Relaxed structures from a DFT study of these cases, among others:
- tricarbonyl(trimethylenemethane)ruthenium adsorbed on a full inhibitor layer of acetylacetone (enol) (bound by Hacac + OH* → C5H7O2* + H2O; 2.8 per nm²) on wurtzite CoO(0001) with 5.7 bridging OH per nm² (a model of cobalt's native oxide)
- the reaction Ru(tmm)(CO)3 → C7H5O3Ru* + H* (by C-H scission, and then H2O leaves to the gas; Ru(tmm)(CO)3 = tricarbonyl(trimethylenemethane)ruthenium) at a full inhibitor layer of acetylacetone (enol) (bound by Hacac + OH* → C5H7O2* + H2O; 2.8 per nm²) on wurtzite CoO(0001) with 5.7 bridging OH per nm² (a model of cobalt's native oxide)
- the reaction O-H* + Ru(tmm)(CO)3 → O-Ru(CO)3(tmm·H)* (Ru(tmm)(CO)3 = tricarbonyl(trimethylenemethane)ruthenium) at a full inhibitor layer of acetylacetone (enol) (bound by Hacac + OH* → C5H7O2* + H2O; 2.8 per nm²) on wurtzite CoO(0001) with 5.7 bridging OH per nm² (a model of cobalt's native oxide)
- the reaction Ru(tmm)(CO)3 → Ru(tmm)(CO)2* + CO (Ru(tmm)(CO)3 = tricarbonyl(trimethylenemethane)ruthenium) at a full inhibitor layer of acetylacetone (enol) (bound by Hacac + OH* → C5H7O2* + H2O; 2.8 per nm²) on wurtzite CoO(0001) with 5.7 bridging OH per nm² (a model of cobalt's native oxide)
- the reaction [C5H7O2]* + Ru(tmm)(CO)3 → [C5H7O2]Ru(tmm)(CO)2* + CO (Ru(tmm)(CO)3 = tricarbonyl(trimethylenemethane)ruthenium) at a full inhibitor layer of acetylacetone (enol) (bound by Hacac + OH* → C5H7O2* + H2O; 2.8 per nm²) on wurtzite CoO(0001) with 5.7 bridging OH per nm² (a model of cobalt's native oxide)
- tricarbonyl(trimethylenemethane)ruthenium adsorbed on a full inhibitor layer of acetylacetone (enol) (bound by Hacac + OH* → C5H7O2* + H2O; 2.8 per nm²), less one molecule per cell, on wurtzite CoO(0001) with 5.7 bridging OH per nm² (a model of cobalt's native oxide)
- the reaction Ru(tmm)(CO)3 → C7H5O3Ru* + H* (by C-H scission, and then H2O leaves to the gas; Ru(tmm)(CO)3 = tricarbonyl(trimethylenemethane)ruthenium) at a full inhibitor layer of acetylacetone (enol) (bound by Hacac + OH* → C5H7O2* + H2O; 2.8 per nm²), less one molecule per cell, on wurtzite CoO(0001) with 5.7 bridging OH per nm² (a model of cobalt's native oxide)
- the reaction O-H* + Ru(tmm)(CO)3 → O-Ru(CO)3(tmm·H)* (Ru(tmm)(CO)3 = tricarbonyl(trimethylenemethane)ruthenium) at a full inhibitor layer of acetylacetone (enol) (bound by Hacac + OH* → C5H7O2* + H2O; 2.8 per nm²), less one molecule per cell, on wurtzite CoO(0001) with 5.7 bridging OH per nm² (a model of cobalt's native oxide)

They can include metastable forms and reference structures, such as a clean host or a free molecule. Learned potentials proposed many of the starting structures, and made any amorphous part.

A slab (C22Co48H40O62Ru), relaxed in r2SCAN+rVV10 with the first 40 atoms held:
173
Lattice="12.7368 0 0 -6.3684 11.0304 0 0 0 27.5" pbc="T T F"
H 1.754 0.906 6
H 8.122 0.905 6.001
H 0.161 3.662 6
H 6.529 3.664 6.001
H -1.429 6.42 6.001
H 4.937 6.42 6
H -3.023 9.176 6.001
H 3.343 9.177 6.001
O 1.616 0.841 6.953
O 7.983 0.842 6.953
O 4.662 0.851 7.036
O 11.029 0.853 7.035
O 0.023 3.599 6.952
O 3.07 3.609 7.035
O 6.391 3.6 6.953
O 9.437 3.61 7.036
O -1.568 6.356 6.953
O 1.477 6.366 7.035
O 4.799 6.357 6.953
O 7.845 6.368 7.035
O -3.161 9.113 6.953
O -0.115 9.124 7.035
O 3.206 9.114 6.953
O 6.253 9.125 7.036
Co -0.131 1.685 7.573
Co 6.237 1.686 7.574
Co -1.722 4.443 7.574
Co 4.645 4.444 7.574
Co -3.314 7.199 7.574
Co 3.053 7.201 7.574
Co -4.906 9.958 7.574
Co 1.461 9.959 7.574
Co 3.227 1.888 7.74
Co 9.595 1.89 7.74
Co 1.635 4.645 7.739
Co 8.002 4.647 7.74
Co 0.044 7.403 7.741
Co 6.411 7.405 7.739
Co -1.549 10.16 7.74
Co 4.818 10.162 7.739
O -0.039 1.823 9.548
O 6.387 1.866 9.532
O -1.654 4.607 9.508
O 4.755 4.566 9.517
O -3.302 7.395 9.526
O 3.092 7.359 9.532
O -4.777 10.127 9.531
O 1.507 10.131 9.529
O 3.177 1.786 9.688
O 9.578 1.847 9.705
O 1.583 4.573 9.684
O 7.931 4.611 9.677
O 0.006 7.286 9.676
O 6.26 7.385 9.652
O -1.625 10.05 9.71
O 4.713 10.138 9.685
Co -1.703 6.451 10.113
Co 4.829 0.907 10.239
Co 7.948 0.92 10.237
Co -0.077 3.678 10.191
Co 4.668 6.401 10.166
Co 3.085 9.194 10.185
Co 6.358 9.244 10.241
Co 1.527 0.904 10.263
Co 3.194 3.661 10.282
Co 6.33 3.694 10.275
Co 9.529 3.713 10.343
Co 7.862 6.466 10.29
Co -0.002 9.13 10.299
Co -3.275 9.174 10.325
Co 11.155 0.935 10.411
Co 1.591 6.399 10.394
O -1.78 6.553 12.023
O -0.144 3.735 12.106
O 4.645 6.315 12.083
O 3.067 9.188 12.127
O 1.564 0.872 12.222
O 4.947 0.875 12.213
O 8.059 0.851 12.189
O 3.22 3.574 12.225
O 6.357 3.703 12.217
O 7.644 6.519 12.201
O 6.382 9.309 12.178
O 9.446 3.754 12.272
O 0.025 8.977 12.274
O -3.259 9.177 12.325
O 11.186 0.894 12.413
O 1.609 6.35 12.374
Co 3.254 1.726 12.697
Co 6.087 7.456 12.736
Co -1.563 10.011 12.713
Co 6.514 1.879 12.772
Co -1.69 4.718 12.828
Co -3.383 7.278 12.805
Co 3.197 7.366 12.83
Co 4.702 10.029 12.848
Co 0.054 1.956 12.903
Co -0.114 7.11 12.869
Co 1.52 10.068 12.878
Co 9.558 1.889 12.979
Co 1.567 4.429 12.98
Co 4.753 4.557 12.982
Co 7.888 4.688 13.121
Co -4.827 10.138 13.065
O 4.626 8.276 14.023
O -0.704 5.768 14.24
O 9.107 5.935 14.227
O 7.717 2.45 14.302
O 1.029 3.028 14.297
O 3.294 5.145 14.344
O 6.116 5.195 14.447
O 3.379 1.014 14.631
O 10.489 2.636 14.583
O -0.877 10.269 14.568
H -2.837 5.704 14.73
H 2.645 0.373 14.841
H 4.198 0.485 14.754
H 1.746 2.654 14.819
H -0.088 5.283 14.8
O 2.023 10.342 14.762
H -2.255 7.976 14.922
H 4.794 8.13 14.96
C -5.044 9.818 15.047
H -0.296 0.939 15.094
H -4.564 8.865 15.305
C -0.716 9.341 15.452
C 7.743 2.334 15.583
C 3.403 5.524 15.559
C 5.902 5.52 15.667
C 10.178 2.793 15.799
H 1.566 6.565 15.787
C -1.904 8.518 15.808
C 1.72 9.748 15.838
C 6.469 9.942 15.775
C 12.233 0.208 15.869
H 5.652 2.661 15.854
H 6.177 0.988 16.012
H 7.8 6.37 16.097
C 0.484 9.135 16.121
H -2.721 9.174 16.11
H 1.51 4.859 16.246
C 4.625 5.725 16.213
C 6.444 2.022 16.255
C 8.901 2.525 16.334
H -0.506 3.078 16.311
C 2.119 5.766 16.293
H 11.279 0.323 16.367
H 3.716 9.36 16.415
H 7.634 4.717 16.596
C 7.098 5.668 16.553
H -1.696 7.792 16.592
C -1.489 3.334 16.705
H -1.573 4.427 16.716
C 2.788 9.682 16.884
H 6.854 8.214 17.03
H 0.45 8.484 16.984
C 6.312 9.148 16.967
C 2.116 1.584 17.119
O 2.617 2.617 17.153
H 6.494 2.132 17.337
H 2.277 6.041 17.334
H 4.581 6.001 17.258
H 2.955 10.69 17.276
Ru -5.166 10.936 17.266
H 8.797 2.55 17.411
H 5.393 9.197 17.537
H 6.827 5.975 17.562
H -1.604 2.983 17.731
H 2.53 9.021 17.71
C -3.755 10.061 18.222
C 0.207 0.457 18.771
O -2.952 9.53 18.845
O -0.439 0.784 19.661

A slab (C15Co48H34O59), relaxed in r2SCAN+rVV10 with the first 40 atoms held:
156
Lattice="12.7368 0 0 -6.3684 11.0304 0 0 0 25" pbc="T T F"
H 1.754 0.906 6.001
H 8.122 0.905 6.001
H 0.161 3.662 6
H 6.529 3.664 6.001
H -1.429 6.42 6.001
H 4.937 6.42 6.001
H -3.023 9.176 6.001
H 3.343 9.177 6.001
O 1.616 0.841 6.953
O 7.983 0.842 6.953
O 4.662 0.851 7.036
O 11.029 0.853 7.035
O 0.023 3.599 6.952
O 3.07 3.609 7.035
O 6.391 3.6 6.953
O 9.437 3.61 7.036
O -1.568 6.356 6.953
O 1.477 6.366 7.035
O 4.799 6.357 6.953
O 7.845 6.368 7.035
O -3.161 9.113 6.953
O -0.115 9.124 7.035
O 3.206 9.114 6.953
O 6.253 9.125 7.036
Co -0.131 1.685 7.573
Co 6.237 1.686 7.574
Co -1.722 4.443 7.574
Co 4.645 4.444 7.574
Co -3.314 7.199 7.574
Co 3.053 7.201 7.574
Co -4.906 9.958 7.574
Co 1.461 9.959 7.574
Co 3.227 1.888 7.74
Co 9.595 1.89 7.74
Co 1.635 4.645 7.739
Co 8.002 4.647 7.74
Co 0.044 7.403 7.741
Co 6.411 7.405 7.739
Co -1.549 10.16 7.74
Co 4.818 10.162 7.739
O 6.361 1.809 9.544
O -0.076 1.912 9.506
O -1.685 4.627 9.515
O 4.734 4.56 9.518
O 3.146 7.337 9.539
O -3.265 7.403 9.512
O 1.542 10.104 9.524
O -4.848 10.186 9.499
O 3.244 1.768 9.688
O 9.532 1.884 9.7
O 1.614 4.56 9.696
O 7.913 4.643 9.704
O 0.043 7.271 9.69
O 6.333 7.404 9.695
O -1.561 10.07 9.683
O 4.727 10.159 9.688
Co 1.509 0.996 10.145
Co -1.676 6.466 10.143
Co -3.268 9.251 10.134
Co 7.948 0.888 10.24
Co 6.308 3.648 10.206
Co -0.091 3.738 10.196
Co 4.729 6.39 10.17
Co 3.116 9.183 10.198
Co 3.202 3.619 10.331
Co 0.026 9.129 10.316
Co 6.35 9.279 10.308
Co 4.835 0.866 10.376
Co 11.141 0.987 10.362
Co 9.518 3.729 10.378
Co 1.636 6.385 10.403
Co 7.937 6.5 10.351
O -3.329 9.351 12.047
O 1.438 1.096 12.058
O -0.155 3.839 12.112
O 4.84 6.225 12.1
O -1.776 6.541 12.061
O 3.147 9.118 12.133
O 8.088 0.766 12.176
O 6.333 3.555 12.155
O 11.177 1.002 12.317
O 3.252 3.48 12.283
O 9.458 3.8 12.337
O 7.904 6.591 12.347
O 0.052 8.987 12.264
O 6.381 9.356 12.276
O 4.916 0.751 12.375
O 1.73 6.297 12.409
Co 6.208 7.466 12.741
Co 3.183 1.615 12.835
Co 6.516 1.738 12.791
Co 7.824 4.684 12.807
Co -0.032 7.112 12.829
Co 3.352 7.308 12.77
Co -3.22 7.574 12.822
Co -4.793 10.35 12.826
Co -0.033 2.051 12.912
Co 1.597 4.377 12.927
Co -1.671 4.78 12.908
Co -1.594 9.87 12.891
Co 4.685 10.145 12.9
Co 9.516 1.842 13.049
Co 4.801 4.461 12.98
Co 1.606 9.999 12.975
O 4.757 8.111 14.044
O 2.574 0.328 14.236
O 7.753 2.217 14.306
O 0.999 3.068 14.301
O -0.644 5.865 14.278
O -2.28 8.589 14.263
O 3.339 10.736 14.335
O 6.571 5.006 14.368
O 10.495 2.695 14.602
O 3.812 4.755 14.687
O 0.693 9.915 14.739
H 1.664 2.576 14.798
H -0.012 5.354 14.798
H -1.653 8.093 14.801
H -3.197 10.837 14.785
H 4.815 7.774 14.945
H 8.095 7.083 15.329
C 6.522 5.658 15.463
C 7.721 2.39 15.573
C 3.455 10.508 15.59
C 4.046 5.45 15.723
H 11.613 0.613 15.797
H 5.669 2.884 15.806
C 10.14 2.963 15.79
H 8.598 5.497 15.898
H 2.301 6.638 15.878
C 1.103 9.772 15.931
H 5.473 9.904 15.863
H 6.039 1.175 15.99
C 7.804 6.244 15.973
C 6.393 2.182 16.232
C 5.321 5.863 16.16
C 4.815 10.717 16.188
C 8.845 2.764 16.311
H -0.562 3.188 16.385
C 2.401 10.058 16.387
H -1.535 4.647 16.504
C 2.828 5.894 16.488
H 2.153 5.045 16.619
C -1.543 3.565 16.677
H -0.045 8.149 16.674
H -0.872 9.696 16.744
C 0.094 9.213 16.899
H 7.724 6.602 16.998
H 5.372 6.419 17.087
H 6.432 2.31 17.312
H 4.794 10.745 17.276
H 8.706 2.938 17.37
H 2.603 9.905 17.439
H 3.067 6.342 17.45
H -1.738 3.387 17.734
H 0.404 9.311 17.938

A slab (C22Co48H40O62Ru), relaxed in r2SCAN+rVV10 with the first 40 atoms held:
173
Lattice="12.7368 0 0 -6.3684 11.0304 0 0 0 27.5" pbc="T T F"
H 1.754 0.906 6
H 8.122 0.905 6.001
H 0.161 3.662 6
H 6.529 3.664 6.001
H -1.429 6.42 6.001
H 4.937 6.42 6
H -3.023 9.176 6.001
H 3.343 9.177 6.001
O 1.616 0.841 6.953
O 7.983 0.842 6.953
O 4.662 0.851 7.036
O 11.029 0.853 7.035
O 0.023 3.599 6.952
O 3.07 3.609 7.035
O 6.391 3.6 6.953
O 9.437 3.61 7.036
O -1.568 6.356 6.953
O 1.477 6.366 7.035
O 4.799 6.357 6.953
O 7.845 6.368 7.035
O -3.161 9.113 6.953
O -0.115 9.124 7.035
O 3.206 9.114 6.953
O 6.253 9.125 7.036
Co -0.131 1.685 7.573
Co 6.237 1.686 7.574
Co -1.722 4.443 7.574
Co 4.645 4.444 7.574
Co -3.314 7.199 7.574
Co 3.053 7.201 7.574
Co -4.906 9.958 7.574
Co 1.461 9.959 7.574
Co 3.227 1.888 7.74
Co 9.595 1.89 7.74
Co 1.635 4.645 7.739
Co 8.002 4.647 7.74
Co 0.044 7.403 7.741
Co 6.411 7.405 7.739
Co -1.549 10.16 7.74
Co 4.818 10.162 7.739
O -0.066 1.899 9.5
O 4.74 4.536 9.517
O -1.68 4.63 9.511
O 3.145 7.325 9.534
O -3.275 7.419 9.507
O 1.569 10.114 9.522
O -4.883 10.159 9.514
O 6.358 1.829 9.551
O 3.222 1.76 9.698
O 9.533 1.904 9.696
O 1.613 4.547 9.699
O 7.936 4.665 9.707
O 0.054 7.275 9.681
O 6.338 7.405 9.695
O -1.56 10.101 9.68
O 4.73 10.135 9.698
Co 4.737 6.397 10.129
Co -1.679 6.48 10.112
Co -3.268 9.266 10.127
Co 7.951 0.903 10.235
Co 1.496 0.966 10.171
Co -0.097 3.722 10.182
Co 6.349 3.665 10.205
Co 3.119 9.163 10.218
Co 11.137 0.98 10.323
Co 3.187 3.6 10.321
Co 0.029 9.146 10.28
Co 4.83 0.89 10.397
Co 9.528 3.746 10.406
Co 1.636 6.379 10.396
Co 7.94 6.517 10.385
Co 6.335 9.249 10.375
O -1.774 6.567 12.019
O -3.282 9.423 12.031
O 1.397 1.031 12.083
O -0.205 3.765 12.096
O 4.887 6.161 12.051
O 8.074 0.786 12.163
O 6.442 3.644 12.194
O 0.059 9.003 12.215
O 3.157 8.999 12.154
O 11.153 0.968 12.27
O 4.925 0.84 12.396
O 3.148 3.431 12.354
O 9.472 3.81 12.36
O 1.735 6.266 12.39
O 7.928 6.647 12.364
O 6.315 9.262 12.369
Co 4.733 4.347 12.483
Co 6.546 1.799 12.831
Co -0.016 7.142 12.774
Co 3.396 7.197 12.844
Co -3.184 7.644 12.79
Co 4.639 10.143 12.824
Co -4.827 10.269 12.842
Co 3.132 1.541 12.888
Co 1.472 4.376 12.925
Co -1.65 4.8 12.86
Co 6.208 7.377 12.94
Co -1.538 9.949 12.932
Co 1.616 9.981 12.928
Co 9.518 1.852 13.02
Co -0.074 1.986 12.964
Co 7.886 4.759 12.956
O 2.538 0.233 14.243
O -0.639 5.92 14.183
O -2.215 8.647 14.242
O 7.83 2.294 14.302
O 1.001 3.016 14.285
O 4.722 7.647 14.266
O 3.284 10.568 14.272
O 10.62 2.453 14.578
O 0.491 10.244 14.56
O 7.164 5.315 14.721
H 1.662 2.549 14.812
H -1.562 8.163 14.762
H -3.237 10.764 14.815
H 9.661 5.038 14.912
H -0.057 5.608 14.885
H 4.776 6.988 14.982
H -3.043 6.798 15.132
H 2.099 6.586 15.548
C 3.283 10.392 15.546
C 7.834 2.473 15.575
C 7.839 5.896 15.64
C 9.332 5.857 15.556
H 1.367 4.883 15.685
H 11.627 0.099 15.81
H 5.854 1.743 15.831
C 10.31 2.675 15.794
C 0.805 10.182 15.794
H 5.086 9.379 15.926
H 6.037 3.488 15.991
C 6.5 2.525 16.236
C 1.785 5.755 16.177
C 4.621 10.333 16.204
C 9.004 2.655 16.309
C 2.115 10.241 16.293
H -1.252 10.377 16.356
O 3.351 2.329 16.486
H -0.435 2.386 16.507
H -0.98 4.048 16.473
H -2.938 5.746 16.536
O 5.03 6.004 16.613
C -1.294 3.026 16.707
C 7.302 6.605 16.719
C -0.323 9.983 16.766
C 3.471 3.4 16.918
H -0.46 8.909 16.934
C -4.873 10.939 17.147
C 5.984 6.618 17.191
H 6.558 2.434 17.32
H 8.028 7.119 17.337
O -4.022 10.21 17.273
H 4.564 10.41 17.289
H 8.892 2.819 17.372
H 2.229 10.164 17.366
C 1.468 5.995 17.551
H 2.544 7.865 17.6
Ru 3.327 5.106 17.65
H -0.114 10.439 17.733
H -1.574 2.981 17.758
H 0.807 3.946 17.895
C 2.22 7.018 18.194
C 1.298 4.801 18.339
C 5.734 7.366 18.474
H 4.706 7.721 18.508
H 6.431 8.197 18.58
C 4.157 4.678 19.282
H 5.877 6.699 19.328
H 2.083 7.186 19.256
H 1.165 4.908 19.409
O 4.555 4.363 20.318

A slab (C21Co48H40O61Ru), relaxed in r2SCAN+rVV10 with the first 40 atoms held:
171
Lattice="12.7368 0 0 -6.3684 11.0304 0 0 0 27.5" pbc="T T F"
H 1.754 0.906 6
H 8.122 0.905 6.001
H 0.161 3.662 6
H 6.529 3.664 6.001
H -1.429 6.42 6.001
H 4.937 6.42 6
H -3.023 9.176 6.001
H 3.343 9.177 6.001
O 1.616 0.841 6.953
O 7.983 0.842 6.953
O 4.662 0.851 7.036
O 11.029 0.853 7.035
O 0.023 3.599 6.952
O 3.07 3.609 7.035
O 6.391 3.6 6.953
O 9.437 3.61 7.036
O -1.568 6.356 6.953
O 1.477 6.366 7.035
O 4.799 6.357 6.953
O 7.845 6.368 7.035
O -3.161 9.113 6.953
O -0.115 9.124 7.035
O 3.206 9.114 6.953
O 6.253 9.125 7.036
Co -0.131 1.685 7.573
Co 6.237 1.686 7.574
Co -1.722 4.443 7.574
Co 4.645 4.444 7.574
Co -3.314 7.199 7.574
Co 3.053 7.201 7.574
Co -4.906 9.958 7.574
Co 1.461 9.959 7.574
Co 3.227 1.888 7.74
Co 9.595 1.89 7.74
Co 1.635 4.645 7.739
Co 8.002 4.647 7.74
Co 0.044 7.403 7.741
Co 6.411 7.405 7.739
Co -1.549 10.16 7.74
Co 4.818 10.162 7.739
O -0.064 1.905 9.498
O 4.744 4.536 9.516
O -1.682 4.632 9.511
O 3.144 7.327 9.534
O -3.278 7.416 9.507
O 1.568 10.11 9.524
O -4.884 10.16 9.512
O 6.363 1.821 9.552
O 3.226 1.765 9.697
O 9.526 1.902 9.697
O 1.618 4.552 9.7
O 7.937 4.663 9.707
O 0.053 7.28 9.684
O 6.34 7.404 9.694
O -1.561 10.096 9.681
O 4.731 10.136 9.698
Co 4.737 6.397 10.124
Co -1.679 6.482 10.111
Co -3.271 9.263 10.125
Co 7.953 0.893 10.247
Co 1.5 0.968 10.163
Co -0.094 3.728 10.176
Co 6.351 3.659 10.201
Co 3.12 9.162 10.221
Co 11.136 0.985 10.314
Co 3.193 3.606 10.324
Co 0.03 9.148 10.295
Co 4.831 0.887 10.393
Co 9.529 3.744 10.405
Co 1.636 6.384 10.401
Co 7.938 6.514 10.387
Co 6.336 9.249 10.374
O 4.871 6.169 12.047
O -1.776 6.57 12.019
O -3.301 9.411 12.03
O 1.4 1.032 12.072
O -0.202 3.778 12.09
O 8.076 0.77 12.18
O 6.434 3.626 12.188
O 0.054 9.019 12.233
O 3.159 9.004 12.157
O 11.155 0.983 12.261
O 4.917 0.833 12.394
O 3.15 3.442 12.352
O 9.47 3.806 12.361
O 1.729 6.278 12.396
O 7.92 6.637 12.367
O 6.317 9.256 12.368
Co 4.736 4.357 12.491
Co 6.542 1.785 12.827
Co -0.023 7.152 12.784
Co -3.191 7.635 12.795
Co 4.647 10.154 12.8
Co -4.831 10.274 12.846
Co 3.13 1.55 12.884
Co -0.068 1.996 12.944
Co 1.474 4.387 12.926
Co -1.653 4.802 12.857
Co 3.392 7.204 12.856
Co 6.2 7.373 12.942
Co -1.565 9.946 12.918
Co 9.517 1.854 13.025
Co 7.878 4.747 12.952
Co 1.627 9.973 12.964
O 2.513 0.261 14.239
O -0.648 5.921 14.186
O -2.22 8.648 14.239
O 7.812 2.276 14.307
O 0.994 3.021 14.277
O 4.725 7.618 14.284
O 3.347 10.56 14.282
O 10.596 2.452 14.593
O 7.139 5.277 14.716
O 0.59 10.13 14.65
H 1.653 2.543 14.798
H -1.561 8.176 14.762
H 9.64 5.021 14.897
H -0.068 5.603 14.887
H -3.298 10.839 14.881
H 4.774 6.947 14.988
H -3.088 6.784 15.092
C 9.307 5.843 15.533
C 7.808 2.445 15.581
C 7.813 5.857 15.636
H 2.074 6.558 15.584
C 3.4 10.378 15.553
H 11.751 0.101 15.735
H 1.325 4.861 15.717
H 5.843 1.675 15.834
C 10.281 2.671 15.807
H 5.219 9.381 15.882
C 0.944 10.085 15.873
H 5.99 3.425 15.994
C 6.472 2.472 16.239
C 1.755 5.727 16.21
C 4.763 10.338 16.162
C 8.974 2.637 16.319
C 2.263 10.195 16.338
O 3.293 2.273 16.514
H -0.45 2.434 16.491
H -1.052 4.075 16.518
H -2.949 5.754 16.507
H -1.096 10.231 16.501
O 5.01 5.934 16.634
C -1.329 3.036 16.721
C 7.28 6.544 16.73
C 3.424 3.344 16.941
C -0.151 9.833 16.871
H -0.267 8.75 16.993
C 5.964 6.548 17.21
H 4.741 10.424 17.248
H 6.531 2.383 17.323
H 8.007 7.057 17.348
H 8.858 2.795 17.383
H 2.412 10.123 17.407
C 1.449 5.963 17.588
H 2.547 7.82 17.639
Ru 3.298 5.053 17.673
H -1.597 2.951 17.773
H 0.767 3.92 17.928
H 0.08 10.25 17.85
C 2.217 6.974 18.232
C 1.271 4.767 18.372
C 5.719 7.287 18.498
H 4.699 7.665 18.526
H 6.433 8.1 18.623
C 4.127 4.605 19.3
H 5.833 6.607 19.347
H 2.088 7.139 19.295
H 1.146 4.871 19.443
O 4.522 4.275 20.333

A slab (C22Co48H38O61Ru), relaxed in r2SCAN+rVV10 with the first 40 atoms held:
170
Lattice="12.7368 0 0 -6.3684 11.0304 0 0 0 27.5" pbc="T T F"
H 1.754 0.906 6
H 8.122 0.905 6.001
H 0.161 3.662 6
H 6.529 3.664 6.001
H -1.429 6.42 6.001
H 4.937 6.42 6
H -3.023 9.176 6.001
H 3.343 9.177 6.001
O 1.616 0.841 6.953
O 7.983 0.842 6.953
O 4.662 0.851 7.036
O 11.029 0.853 7.035
O 0.023 3.599 6.952
O 3.07 3.609 7.035
O 6.391 3.6 6.953
O 9.437 3.61 7.036
O -1.568 6.356 6.953
O 1.477 6.366 7.035
O 4.799 6.357 6.953
O 7.845 6.368 7.035
O -3.161 9.113 6.953
O -0.115 9.124 7.035
O 3.206 9.114 6.953
O 6.253 9.125 7.036
Co -0.131 1.685 7.573
Co 6.237 1.686 7.574
Co -1.722 4.443 7.574
Co 4.645 4.444 7.574
Co -3.314 7.199 7.574
Co 3.053 7.201 7.574
Co -4.906 9.958 7.574
Co 1.461 9.959 7.574
Co 3.227 1.888 7.74
Co 9.595 1.89 7.74
Co 1.635 4.645 7.739
Co 8.002 4.647 7.74
Co 0.044 7.403 7.741
Co 6.411 7.405 7.739
Co -1.549 10.16 7.74
Co 4.818 10.162 7.739
O -0.031 1.806 9.55
O 6.372 1.868 9.541
O -1.674 4.609 9.505
O 4.756 4.573 9.516
O -3.305 7.399 9.524
O 3.096 7.363 9.53
O -4.767 10.124 9.537
O 1.5 10.138 9.528
O 3.172 1.774 9.703
O 9.569 1.844 9.705
O 1.573 4.584 9.672
O 7.916 4.607 9.68
O 0.009 7.289 9.677
O 6.261 7.382 9.65
O -1.617 10.049 9.707
O 4.709 10.144 9.68
Co -0.085 3.673 10.149
Co -1.705 6.455 10.102
Co 7.938 0.924 10.247
Co 3.184 3.671 10.248
Co 4.669 6.406 10.171
Co 3.08 9.203 10.176
Co 6.353 9.246 10.223
Co 1.522 0.887 10.293
Co 4.831 0.891 10.255
Co 6.319 3.693 10.294
Co 9.514 3.708 10.346
Co 7.863 6.465 10.29
Co 0.001 9.133 10.312
Co -3.26 9.174 10.331
Co 11.147 0.938 10.412
Co 1.595 6.404 10.392
O -1.769 6.55 12.013
O -0.14 3.743 12.052
O 4.665 6.335 12.092
O 3.072 9.213 12.114
O 4.918 0.856 12.25
O 8.023 0.862 12.198
O 3.194 3.597 12.188
O 6.33 3.718 12.241
O 7.668 6.532 12.201
O 6.375 9.32 12.151
O 1.564 0.846 12.283
O 9.43 3.741 12.276
O 0.034 8.967 12.28
O -3.211 9.176 12.326
O 11.172 0.911 12.412
O 1.649 6.349 12.374
Co 3.242 1.742 12.581
Co 6.114 7.471 12.748
Co 6.483 1.888 12.796
Co -1.695 4.704 12.781
Co -0.091 7.086 12.835
Co -3.357 7.282 12.821
Co 3.217 7.4 12.809
Co -1.542 10.003 12.826
Co 4.707 10.047 12.847
Co 0.035 1.977 12.871
Co 1.519 10.067 12.898
Co 9.523 1.881 13.005
Co 1.565 4.432 12.972
Co 4.724 4.586 12.985
Co 7.883 4.701 13.13
Co -4.809 10.063 13.081
O 4.648 8.302 14.023
O -0.679 5.707 14.197
O 9.122 5.927 14.227
O 7.668 2.474 14.321
O 0.857 3.131 14.293
O 3.296 5.047 14.386
O 6.12 5.279 14.435
O 10.44 2.589 14.625
O -0.655 10.206 14.565
O 3.537 1.695 14.742
H -0.085 5.148 14.713
H -2.826 5.665 14.719
O 2.223 10.44 14.703
H -0.16 0.793 14.853
H 1.403 2.746 14.983
H 4.741 8.148 14.968
C -4.947 9.637 15.02
H -1.477 7.53 15.187
H -4.456 8.712 15.347
C -0.438 9.351 15.492
C 2.907 1.16 15.56
C 7.68 2.382 15.605
C 3.403 5.501 15.575
C 5.904 5.631 15.645
H -2.505 8.881 15.706
C -0.143 0.303 15.82
C 10.117 2.812 15.826
H 1.517 6.459 15.783
C -1.537 8.402 15.849
C 1.98 9.902 15.829
H 6.007 1.128 15.892
C 6.745 10.002 15.927
H 5.642 2.846 15.984
H 7.751 6.601 16.047
C 4.622 5.794 16.199
C 0.775 9.277 16.188
C 6.376 2.086 16.27
H -0.569 3.11 16.339
H 1.546 4.789 16.341
C 2.12 5.72 16.321
C 8.83 2.593 16.36
H 4.036 9.677 16.36
H 11.823 0.626 16.508
C 7.094 5.868 16.52
H 7.684 4.948 16.579
C -1.553 3.373 16.724
H -1.634 4.466 16.714
Ru 1.867 0.171 16.774
C 3.092 9.941 16.836
H -1.443 8.035 16.871
H 0.776 8.695 17.1
H 4.576 6.119 17.23
H 3.193 10.973 17.188
H 2.283 6.067 17.339
C 6.821 9.56 17.296
H 6.459 2.047 17.354
H 8.718 2.65 17.436
H 6.808 6.185 17.52
H 7.325 8.625 17.51
H 2.903 9.295 17.692
H -1.668 3.045 17.758
C -3.035 10.459 17.762
H 6.032 9.843 17.985
C 1.403 1.463 18.097
O -2.213 10.053 18.45
O 1.095 2.278 18.844
